Relaxed structures from a DFT study of one Al atom on free-standing pristine monolayer 1T-TiS2

They can include metastable forms and reference structures, such as a clean host or a free molecule. Learned potentials proposed many of the starting structures, and made any amorphous part.

A slab (AlS32Ti16), relaxed in r2SCAN+rVV10:
49
Lattice="13.645 0 0 -6.8225 11.8169 0 0 0 17" pbc="T T F"
S 4.297 2.474 6.532
S 11.053 2.476 6.528
S -0.858 5.412 6.535
S 2.564 5.412 6.536
S 5.975 5.38 6.53
S 9.378 5.38 6.53
S 7.679 8.313 6.469
S 0.852 8.378 6.536
S -4.213 11.349 6.471
S -0.823 11.344 6.533
S 2.529 11.346 6.529
S 5.919 11.353 6.475
S 0.853 2.45 6.564
S 7.676 2.461 6.556
S -2.565 8.373 6.559
S 4.273 8.375 6.563
Ti 7.671 10.339 7.626
Ti 2.641 1.534 7.909
Ti 12.701 1.539 7.907
Ti 0.849 4.444 7.93
Ti 5.964 7.283 7.908
Ti 9.387 7.287 7.908
Ti -0.849 7.383 7.93
Ti 2.551 7.386 7.93
Ti -2.473 10.385 7.91
Ti 4.166 10.391 7.906
Ti 5.999 1.494 7.995
Ti 9.347 1.497 7.992
Ti -2.557 4.438 7.973
Ti 4.254 4.436 7.971
Ti 7.675 4.398 7.994
Ti 0.847 10.333 7.974
S 0.851 0.467 9.317
S -4.288 9.368 9.318
S 5.991 9.368 9.316
S 4.26 0.494 9.358
S 7.67 0.492 9.401
S 11.083 0.494 9.356
S -0.858 3.441 9.359
S 2.557 3.442 9.358
S 5.962 3.451 9.395
S 9.379 3.451 9.4
S -2.57 6.407 9.361
S 0.849 6.403 9.352
S 4.267 6.406 9.358
S 7.673 6.404 9.356
S -0.864 9.362 9.362
S 2.561 9.362 9.359
Al 7.672 10.342 10.531

A slab (AlS32Ti16), relaxed in r2SCAN+rVV10:
49
Lattice="13.645 0 0 -6.8225 11.8169 0 0 0 17" pbc="T T F"
S 0.873 2.459 6.53
S 4.283 2.469 6.535
S 7.661 2.469 6.529
S 11.062 2.467 6.54
S -0.852 5.419 6.522
S 2.567 5.41 6.53
S 5.971 5.395 6.535
S 9.37 5.411 6.535
S -2.558 8.37 6.523
S 0.851 8.367 6.52
S 4.276 8.352 6.53
S 7.668 8.351 6.536
S -4.252 11.339 6.535
S -0.855 11.336 6.535
S 2.542 11.341 6.539
S 5.974 11.321 6.566
Ti 2.652 1.534 7.924
Ti 9.278 1.539 7.936
Ti -0.858 1.553 7.857
Ti -2.562 4.457 7.933
Ti 0.853 4.457 7.931
Ti 5.968 7.275 7.928
Ti -4.25 7.371 7.937
Ti -0.857 7.389 7.925
Ti 2.539 7.375 7.93
Ti -5.906 10.302 7.866
Ti -2.538 10.331 7.936
Ti 0.833 10.33 7.929
Ti 4.199 10.305 7.859
Ti 5.97 1.472 7.995
Ti 4.257 4.436 7.986
Ti 7.679 4.434 7.995
S -0.855 3.45 9.338
S -4.269 9.358 9.344
S 2.554 9.356 9.338
S 0.865 0.508 9.404
S 4.259 0.494 9.369
S 7.67 0.49 9.368
S 11.073 0.5 9.401
S 2.552 3.452 9.361
S 5.962 3.451 9.388
S 9.38 3.454 9.369
S -2.558 6.406 9.354
S 0.845 6.405 9.351
S 4.256 6.403 9.363
S 7.672 6.404 9.372
S 5.962 9.337 9.405
S -0.856 9.353 9.353
Al 5.97 11.325 10.48

A slab (AlS32Ti16), relaxed in r2SCAN+rVV10:
49
Lattice="13.645 0 0 -6.8225 11.8169 0 0 0 17" pbc="T T F"
S 0.794 2.487 6.541
S 4.25 2.48 6.531
S 7.659 2.49 6.532
S 11.038 2.49 6.527
S -0.898 5.432 6.535
S 2.525 5.439 6.524
S 5.943 5.431 6.53
S 9.348 5.415 6.533
S -2.6 8.373 6.537
S 0.819 8.39 6.526
S 4.227 8.388 6.524
S 7.652 8.373 6.53
S -0.876 11.359 6.537
S 2.522 11.355 6.535
S 5.918 11.362 6.541
S -4.294 11.342 6.567
Ti 2.52 1.572 7.859
Ti 6.03 1.554 7.924
Ti 12.652 1.558 7.935
Ti 0.815 4.476 7.933
Ti 4.229 4.475 7.933
Ti 9.345 7.294 7.924
Ti -0.872 7.392 7.939
Ti 2.519 7.408 7.928
Ti 5.914 7.393 7.933
Ti -2.531 10.324 7.868
Ti 7.574 10.326 7.859
Ti 0.837 10.353 7.939
Ti 4.207 10.35 7.933
Ti 9.346 1.493 7.993
Ti 7.633 4.455 7.984
Ti 11.055 4.453 7.993
S 2.521 3.468 9.34
S -0.894 9.378 9.346
S 5.932 9.377 9.34
S 0.804 0.52 9.401
S 4.242 0.528 9.404
S 7.636 0.515 9.37
S 11.045 0.51 9.368
S -0.889 3.473 9.369
S 5.93 3.471 9.362
S 9.338 3.471 9.386
S -2.598 6.424 9.37
S 0.818 6.425 9.356
S 4.222 6.425 9.354
S 7.634 6.422 9.362
S -4.306 9.356 9.404
S 2.52 9.373 9.356
Al -4.298 11.344 10.476

A slab (AlS32Ti16, net moment 1 μB), relaxed in r2SCAN+rVV10:
49
Lattice="13.645 0 0 -6.8225 11.8169 0 0 0 17" pbc="T T F"
S 0.892 2.478 7.005
S 4.267 2.467 6.993
S 7.664 2.467 6.982
S 11.044 2.478 6.992
S -0.852 5.43 6.975
S 2.571 5.41 6.966
S 5.968 5.412 6.994
S 9.361 5.408 6.959
S 4.271 8.331 7.009
S 7.672 8.327 7.003
S -2.547 8.363 6.975
S 0.84 8.364 6.975
S -4.231 11.349 7.004
S -0.857 11.346 6.959
S 2.519 11.353 6.988
S 5.972 11.322 7.465
Ti -0.863 1.823 8.325
Ti -5.666 10.16 8.343
Ti 3.953 10.185 8.325
Ti 2.657 1.53 8.435
Ti 5.964 1.477 8.425
Ti 9.268 1.544 8.414
Ti 4.266 4.431 8.436
Ti 7.672 4.438 8.424
Ti -2.589 4.518 8.394
Ti 0.875 4.515 8.4
Ti -4.206 7.32 8.403
Ti 2.499 7.329 8.399
Ti 5.971 7.274 8.436
Ti -0.859 7.389 8.364
Ti -2.477 10.322 8.402
Ti 0.757 10.323 8.394
S 4.297 0.495 9.832
S 7.641 0.497 9.82
S 5.967 3.448 9.826
S 2.569 3.476 9.826
S 9.362 3.471 9.821
S -2.537 6.41 9.841
S 0.832 6.413 9.837
S 4.245 6.379 9.827
S 7.691 6.369 9.832
S -0.852 9.331 9.841
S -0.856 3.531 9.856
S -4.184 9.307 9.868
S 2.482 9.318 9.856
Al 5.971 11.323 9.865
S 1.004 0.581 10.039
S 10.931 0.573 10.022
S 5.984 9.179 10.041

A slab (AlS32Ti16, net moment 1 μB), relaxed in r2SCAN+rVV10:
49
Lattice="13.645 0 0 -6.8225 11.8169 0 0 0 17" pbc="T T F"
S 7.498 7.895 6.719
S -3.941 11.716 6.72
S -2.792 8.505 6.918
S 9.331 5.246 6.973
S -0.915 5.421 6.971
S 2.537 5.429 7.045
S 0.817 8.422 6.971
S -0.731 11.452 6.974
S 0.816 2.442 7.14
S 7.709 2.442 7.099
S 11.144 2.372 7.142
S 4.301 2.557 7.129
S 5.905 5.336 7.129
S 4.263 8.412 7.14
S 2.665 11.319 7.142
Ti -5.1 9.838 7.239
S 6.42 11.064 7.531
Ti 9.236 7.165 8.324
Ti -1.025 7.485 8.262
Ti -2.441 10.576 8.324
Ti 0.785 4.544 8.399
Ti 11.026 4.455 8.439
Ti 2.428 7.388 8.4
Ti 0.802 10.38 8.439
Ti 6.056 1.547 8.541
Ti 2.631 1.634 8.526
Ti 7.658 4.322 8.541
Ti 5.87 7.243 8.525
Ti 9.475 1.423 8.568
Ti 4.24 4.445 8.564
Ti -0.798 1.63 8.66
Ti 4.159 10.215 8.66
S -4.476 9.477 9.469
S -2.61 6.457 9.748
S -0.927 9.371 9.748
Al 7.192 10.619 9.657
S 0.72 6.477 9.785
S 4.236 0.505 9.881
S 7.673 0.467 9.928
S 2.502 3.539 9.905
S 9.402 3.462 9.928
S -0.866 3.576 9.923
S 4.156 6.403 9.905
S 7.65 6.419 9.881
S 2.44 9.302 9.923
S 11.108 0.48 9.982
S 5.957 3.454 9.985
S 0.888 0.835 10.281
S 5.691 9.153 10.281

A slab (AlS32Ti16), relaxed in r2SCAN+rVV10:
49
Lattice="13.645 0 0 -6.8225 11.8169 0 0 0 17" pbc="T T F"
S 0.904 2.487 6.469
S 4.294 2.483 6.533
S 7.645 2.483 6.529
S 11.036 2.49 6.474
S 2.592 5.428 6.532
S 9.346 5.43 6.527
S 4.27 8.335 6.532
S 7.672 8.334 6.532
S -2.565 8.366 6.533
S 0.859 8.367 6.535
S -0.853 11.331 6.535
S 5.974 11.267 6.469
S -0.852 5.405 6.562
S 5.971 5.415 6.558
S -4.27 11.327 6.559
S 2.568 11.329 6.563
Ti -0.854 1.478 7.626
Ti 2.645 1.522 7.909
Ti 9.283 1.526 7.906
Ti 0.936 4.49 7.909
Ti 10.994 4.49 7.904
Ti -0.858 7.395 7.928
Ti 4.257 10.24 7.91
Ti 7.679 10.241 7.91
Ti -2.555 10.339 7.93
Ti 0.842 10.338 7.929
Ti 5.966 1.472 7.974
Ti 4.292 4.449 7.997
Ti 7.642 4.452 7.994
Ti -4.261 7.393 7.972
Ti 2.55 7.392 7.972
Ti 5.969 7.351 7.995
S 0.828 0.507 9.318
S 11.107 0.506 9.316
S -0.854 3.421 9.315
S 4.252 0.499 9.361
S 7.677 0.5 9.359
S 2.554 3.448 9.357
S 5.964 3.446 9.401
S 9.379 3.448 9.355
S -2.563 6.395 9.357
S 0.85 6.396 9.358
S 4.256 6.406 9.396
S 7.673 6.405 9.4
S -4.275 9.36 9.361
S -0.856 9.357 9.351
S 2.561 9.36 9.359
S 5.967 9.358 9.358
Al 12.788 1.48 10.531

A slab (AlS32Ti16), relaxed in r2SCAN+rVV10:
49
Lattice="13.645 0 0 -6.8225 11.8169 0 0 0 17" pbc="T T F"
S 7.569 7.977 6.645
S -3.968 11.631 6.646
S -2.61 8.41 6.907
S 9.34 5.267 6.977
S -0.895 5.41 7.029
S 0.845 8.425 7.03
S -0.735 11.449 6.978
S 4.265 2.543 7.12
S 7.697 2.459 7.129
S 2.521 5.448 7.073
S 5.908 5.392 7.122
S 0.776 2.446 7.209
S 11.123 2.391 7.211
S 4.249 8.459 7.211
S 2.647 11.342 7.214
Ti -5.375 10.006 7.284
S 6.293 11.148 7.632
Ti 9.322 7.214 8.263
Ti -2.434 10.491 8.262
Ti -0.974 7.466 8.354
Ti 6.027 1.535 8.545
Ti 2.602 1.65 8.533
Ti 7.661 4.367 8.544
Ti 4.23 4.46 8.526
Ti 11.03 4.478 8.493
Ti 0.789 4.553 8.463
Ti 5.847 7.276 8.538
Ti 2.428 7.394 8.462
Ti 0.791 10.381 8.494
Ti 9.436 1.456 8.626
Ti -0.856 1.703 8.778
Ti 4.075 10.244 8.781
S -4.539 9.522 9.404
S 4.217 0.461 9.824
S -2.63 6.507 9.795
S 7.689 6.47 9.824
S -0.972 9.38 9.795
Al 7.137 10.662 9.779
S 2.538 3.53 9.925
S 4.19 6.391 9.927
S 0.759 6.466 9.874
S 7.618 0.495 9.967
S 5.953 3.466 9.96
S 9.359 3.509 9.966
S -0.883 3.639 10.022
S 2.385 9.3 10.022
S 11.05 0.524 10.081
S 0.877 0.869 10.354
S 5.664 9.162 10.355
